Relaxed structures: Fm-3m Cu(110) on P42/nmc ZrO2(100)

2 cells of Cu(110) on 1 of ZrO2(100), with [001] along [010]; the film is strained by +3.0% and +0.7% in the plane and −0.9% along its normal. The learned potential PET-MAD placed the film on the substrate, for up to three pairs of terminations. DFT then relaxed up to 6 Å on each side of the interface, with the rest of the substrate held and the rest of the film rigid, and the same atoms of each slab alone.

The interface (Cu20O22Zr11), relaxed in r2SCAN+rVV10:
53
Lattice="3.5958 0 0 0 5.2012 0 0 0 44.8" pbc="T T F"
O 1.797 0.977 6.902
O 1.797 3.428 6.957
Zr 0 2.107 7.241
Zr 1.799 4.759 8.507
O 0.001 0.749 8.761
O 3.594 3.389 8.794
O 1.795 4.185 10.571
O 1.799 1.598 10.725
Zr 0.003 2.546 10.728
Zr 1.798 0 12.413
O 0 1.041 12.413
O 0 3.642 12.413
O 1.798 1.559 14.21
Zr 0 2.601 14.21
O 1.798 4.16 14.21
Zr 1.798 0 16.008
O 0 1.041 16.008
O 0 3.642 16.008
O 1.798 1.559 17.806
Zr 0 2.601 17.806
O 1.798 4.16 17.806
Zr 1.798 0 19.604
O 0 1.041 19.604
O 0 3.642 19.604
O 1.798 1.571 21.374
Zr 0 2.574 21.352
O 1.798 4.172 21.407
O 0 0.994 23.22
O 0 3.613 23.184
Zr 1.798 5.049 23.323
Zr 0 2.423 24.85
O 1.798 1.282 24.994
O 1.798 3.808 24.985
Cu 1.797 1.222 26.98
Cu 1.797 3.875 26.951
Cu 3.595 2.549 28.057
Cu 3.595 5.148 28.117
Cu 1.797 1.249 29.368
Cu 1.797 3.848 29.354
Cu 3.595 2.551 30.596
Cu 3.595 5.149 30.615
Cu 1.797 1.252 31.833
Cu 1.797 3.849 31.83
Cu 3.595 2.551 33.085
Cu 3.595 5.151 33.085
Cu 1.797 1.251 34.312
Cu 1.797 3.852 34.312
Cu 3.595 2.552 35.533
Cu 3.595 5.152 35.533
Cu 1.796 1.248 36.829
Cu 1.796 3.849 36.829
Cu 3.593 2.547 37.935
Cu 3.593 5.147 37.935

The strained slab of Fm-3m Cu(110) alone (Cu20), relaxed in r2SCAN+rVV10:
20
Lattice="3.5958 0 0 0 5.2012 0 0 0 24" pbc="T T F"
Cu 1.795 1.255 6.508
Cu 1.795 3.855 6.508
Cu 3.593 2.555 7.605
Cu 3.593 5.156 7.605
Cu 1.796 1.255 8.907
Cu 1.796 3.856 8.907
Cu 3.594 2.556 10.135
Cu 3.594 5.156 10.135
Cu 1.796 1.255 11.372
Cu 1.796 3.856 11.372
Cu 3.594 2.556 12.619
Cu 3.594 5.156 12.619
Cu 1.796 1.256 13.845
Cu 1.796 3.856 13.845
Cu 3.594 2.557 15.067
Cu 3.594 5.157 15.067
Cu 1.795 1.253 16.362
Cu 1.795 3.854 16.362
Cu 3.592 2.551 17.469
Cu 3.592 5.152 17.469
